Relaxed surfaces of Be11Pd13Zn2 (Cmmm)

Miller indices refer to the conventional cell with roughly a = 4.0 Å, b = 52.6 Å, c = 2.8 Å. A slab's termination, or an adsorbate's site, needn't be the most stable one. Unless it was free, the lattice is the bulk crystal's, which may come from another functional.

A (010) slab (11 Be, 13 Pd and 2 Zn atoms), relaxed in RPBE:
26
Lattice="2.8314 0 0 0 4.112 0 0 0 39.5584" pbc="T T F"
Zn 0 0 7.172
Pd 1.416 2.056 7.835
Pd 1.416 0 9.804
Be 0 2.056 9.763
Be 0 0 11.723
Pd 1.416 2.056 11.779
Pd 1.416 0 13.764
Be 0 2.056 13.766
Be 0 0 15.769
Pd 1.416 2.056 15.764
Pd 1.416 0 17.77
Be 0 2.056 17.774
Be 0 0 19.779
Pd 1.416 2.056 19.779
Pd 1.416 0 21.788
Be 0 2.056 21.785
Be 0 0 23.789
Pd 1.416 2.056 23.795
Pd 1.416 0 25.794
Be 0 2.056 25.793
Be 0 0 27.835
Pd 1.416 2.056 27.78
Pd 1.416 0 29.754
Be 0 2.056 29.795
Pd 1.416 2.056 31.723
Zn 0 0 32.386

A (010) slab with C added as an adsorbate (22 Be, 1 C, 26 Pd and 4 Zn atoms), relaxed in RPBE with the first 44 atoms held:
53
Lattice="2.8314 4.112 0 -2.8314 4.112 0 0 0 39.5584" pbc="T T F"
Zn 0 0 5.922
Zn 0 4.112 5.922
Pd -1.416 2.056 6.585
Pd 1.416 2.056 6.585
Be 0 2.056 8.513
Be 0 6.168 8.513
Pd -1.416 4.112 8.554
Pd 1.416 4.112 8.554
Be 0 0 10.473
Pd -1.416 2.056 10.529
Pd 1.416 2.056 10.529
Be 0 4.112 10.473
Be 0 2.056 12.516
Pd -1.416 4.112 12.514
Pd 1.416 4.112 12.514
Be 0 6.168 12.516
Be 0 0 14.519
Pd -1.416 2.056 14.514
Pd 1.416 2.056 14.514
Be 0 4.112 14.519
Be 0 2.056 16.524
Pd -1.416 4.112 16.52
Pd 1.416 4.112 16.52
Be 0 6.168 16.524
Be 0 0 18.529
Pd -1.416 2.056 18.529
Pd 1.416 2.056 18.529
Be 0 4.112 18.529
Be 0 2.056 20.535
Pd -1.416 4.112 20.538
Pd 1.416 4.112 20.538
Be 0 6.168 20.535
Be 0 0 22.539
Pd -1.416 2.056 22.545
Pd 1.416 2.056 22.545
Be 0 4.112 22.539
Be 0 2.056 24.543
Pd -1.416 4.112 24.544
Pd 1.416 4.112 24.544
Be 0 6.168 24.543
Pd -1.416 2.056 26.53
Pd 1.416 2.056 26.53
Be 0 0 26.585
Be 0 4.112 26.585
Be 0 6.168 28.434
Be 0 2.056 28.541
Pd -1.416 4.112 28.548
Pd 1.416 4.112 28.548
Pd -1.366 6.168 30.522
Pd 1.366 6.168 30.522
Zn 0 0.009 31.43
Zn 0 4.103 31.43
C 0 2.056 31.92

A (010) slab with C added as an adsorbate (22 Be, 1 C, 26 Pd and 4 Zn atoms), relaxed in RPBE with the first 44 atoms held:
53
Lattice="2.8314 4.112 0 -2.8314 4.112 0 0 0 39.5584" pbc="T T F"
Zn 0 0 5.922
Zn 0 4.112 5.922
Pd -1.416 2.056 6.585
Pd 1.416 2.056 6.585
Be 0 2.056 8.513
Be 0 6.168 8.513
Pd -1.416 4.112 8.554
Pd 1.416 4.112 8.554
Be 0 0 10.473
Pd -1.416 2.056 10.529
Pd 1.416 2.056 10.529
Be 0 4.112 10.473
Be 0 2.056 12.516
Pd -1.416 4.112 12.514
Pd 1.416 4.112 12.514
Be 0 6.168 12.516
Be 0 0 14.519
Pd -1.416 2.056 14.514
Pd 1.416 2.056 14.514
Be 0 4.112 14.519
Be 0 2.056 16.524
Pd -1.416 4.112 16.52
Pd 1.416 4.112 16.52
Be 0 6.168 16.524
Be 0 0 18.529
Pd -1.416 2.056 18.529
Pd 1.416 2.056 18.529
Be 0 4.112 18.529
Be 0 2.056 20.535
Pd -1.416 4.112 20.538
Pd 1.416 4.112 20.538
Be 0 6.168 20.535
Be 0 0 22.539
Pd -1.416 2.056 22.545
Pd 1.416 2.056 22.545
Be 0 4.112 22.539
Be 0 2.056 24.543
Pd -1.416 4.112 24.544
Pd 1.416 4.112 24.544
Be 0 6.168 24.543
Pd -1.416 2.056 26.53
Pd 1.416 2.056 26.53
Be 0 0 26.585
Be 0 4.112 26.585
Be 0.012 2.046 28.527
Pd -1.416 4.104 28.515
Pd 1.416 4.075 28.495
Be -0.012 6.158 28.527
Pd 1.416 6.104 30.406
Pd -1.416 6.12 30.496
Zn 0.132 3.97 31.305
Zn 2.7 3.97 31.305
C -1.416 4.883 32.014

A (010) slab with CH3 added as an adsorbate (22 Be, 1 C, 3 H, 26 Pd and 4 Zn atoms), relaxed in RPBE with the first 44 atoms held:
56
Lattice="2.8314 4.112 0 -2.8314 4.112 0 0 0 39.5584" pbc="T T F"
Zn 0 0 5.922
Zn 0 4.112 5.922
Pd -1.416 2.056 6.585
Pd 1.416 2.056 6.585
Be 0 2.056 8.513
Be 0 6.168 8.513
Pd -1.416 4.112 8.554
Pd 1.416 4.112 8.554
Be 0 0 10.473
Pd -1.416 2.056 10.529
Pd 1.416 2.056 10.529
Be 0 4.112 10.473
Be 0 2.056 12.516
Pd -1.416 4.112 12.514
Pd 1.416 4.112 12.514
Be 0 6.168 12.516
Be 0 0 14.519
Pd -1.416 2.056 14.514
Pd 1.416 2.056 14.514
Be 0 4.112 14.519
Be 0 2.056 16.524
Pd -1.416 4.112 16.52
Pd 1.416 4.112 16.52
Be 0 6.168 16.524
Be 0 0 18.529
Pd -1.416 2.056 18.529
Pd 1.416 2.056 18.529
Be 0 4.112 18.529
Be 0 2.056 20.535
Pd -1.416 4.112 20.538
Pd 1.416 4.112 20.538
Be 0 6.168 20.535
Be 0 0 22.539
Pd -1.416 2.056 22.545
Pd 1.416 2.056 22.545
Be 0 4.112 22.539
Be 0 2.056 24.543
Pd -1.416 4.112 24.544
Pd 1.416 4.112 24.544
Be 0 6.168 24.543
Pd -1.416 2.056 26.53
Pd 1.416 2.056 26.53
Be 0 0 26.585
Be 0 4.112 26.585
Be 0.001 2.057 28.533
Pd -1.428 4.112 28.51
Pd 1.429 4.112 28.51
Be 0.001 6.167 28.534
Pd -1.412 2.057 30.436
Pd -1.413 6.17 30.437
Zn 0.002 4.114 30.957
Zn -2.828 4.113 31.568
C -2.81 4.126 33.608
H 0.552 0.91 33.953
H 1.819 4.138 33.977
H 0.533 7.335 33.963

A (010) slab with CH3 added as an adsorbate (22 Be, 1 C, 3 H, 26 Pd and 4 Zn atoms), relaxed in RPBE with the first 44 atoms held:
56
Lattice="2.8314 4.112 0 -2.8314 4.112 0 0 0 39.5584" pbc="T T F"
Zn 0 0 5.922
Zn 0 4.112 5.922
Pd -1.416 2.056 6.585
Pd 1.416 2.056 6.585
Be 0 2.056 8.513
Be 0 6.168 8.513
Pd -1.416 4.112 8.554
Pd 1.416 4.112 8.554
Be 0 0 10.473
Pd -1.416 2.056 10.529
Pd 1.416 2.056 10.529
Be 0 4.112 10.473
Be 0 2.056 12.516
Pd -1.416 4.112 12.514
Pd 1.416 4.112 12.514
Be 0 6.168 12.516
Be 0 0 14.519
Pd -1.416 2.056 14.514
Pd 1.416 2.056 14.514
Be 0 4.112 14.519
Be 0 2.056 16.524
Pd -1.416 4.112 16.52
Pd 1.416 4.112 16.52
Be 0 6.168 16.524
Be 0 0 18.529
Pd -1.416 2.056 18.529
Pd 1.416 2.056 18.529
Be 0 4.112 18.529
Be 0 2.056 20.535
Pd -1.416 4.112 20.538
Pd 1.416 4.112 20.538
Be 0 6.168 20.535
Be 0 0 22.539
Pd -1.416 2.056 22.545
Pd 1.416 2.056 22.545
Be 0 4.112 22.539
Be 0 2.056 24.543
Pd -1.416 4.112 24.544
Pd 1.416 4.112 24.544
Be 0 6.168 24.543
Pd -1.416 2.056 26.53
Pd 1.416 2.056 26.53
Be 0 0 26.585
Be 0 4.112 26.585
Be 0.029 2.056 28.542
Pd 1.416 4.068 28.515
Pd -1.416 4.156 28.515
Be -0.031 6.168 28.539
Pd 1.411 6.168 30.39
Pd 1.415 2.056 30.756
Zn -0.003 4.11 30.939
Zn 2.828 4.114 30.939
C -1.414 6.168 32.984
H -0.375 6.168 33.332
H 0.905 2.944 33.371
H -1.926 5.28 33.371

A (010) slab (22 Be, 26 Pd and 4 Zn atoms), relaxed in RPBE with the first 44 atoms held:
52
Lattice="2.8314 4.112 0 -2.8314 4.112 0 0 0 39.5584" pbc="T T F"
Zn 0 0 5.922
Zn 0 4.112 5.922
Pd -1.416 2.056 6.585
Pd 1.416 2.056 6.585
Be 0 2.056 8.513
Be 0 6.168 8.513
Pd -1.416 4.112 8.554
Pd 1.416 4.112 8.554
Be 0 0 10.473
Pd -1.416 2.056 10.529
Pd 1.416 2.056 10.529
Be 0 4.112 10.473
Be 0 2.056 12.516
Pd -1.416 4.112 12.514
Pd 1.416 4.112 12.514
Be 0 6.168 12.516
Be 0 0 14.519
Pd -1.416 2.056 14.514
Pd 1.416 2.056 14.514
Be 0 4.112 14.519
Be 0 2.056 16.524
Pd -1.416 4.112 16.52
Pd 1.416 4.112 16.52
Be 0 6.168 16.524
Be 0 0 18.529
Pd -1.416 2.056 18.529
Pd 1.416 2.056 18.529
Be 0 4.112 18.529
Be 0 2.056 20.535
Pd -1.416 4.112 20.538
Pd 1.416 4.112 20.538
Be 0 6.168 20.535
Be 0 0 22.539
Pd -1.416 2.056 22.545
Pd 1.416 2.056 22.545
Be 0 4.112 22.539
Be 0 2.056 24.543
Pd -1.416 4.112 24.544
Pd 1.416 4.112 24.544
Be 0 6.168 24.543
Pd -1.416 2.056 26.53
Pd 1.416 2.056 26.53
Be 0 0 26.585
Be 0 4.112 26.585
Be 0 2.056 28.54
Pd -1.416 4.112 28.506
Pd 1.416 4.112 28.506
Be 0 6.168 28.54
Pd -1.416 2.056 30.468
Pd 1.416 2.056 30.468
Zn 0 0 31.14
Zn 0 4.112 31.139
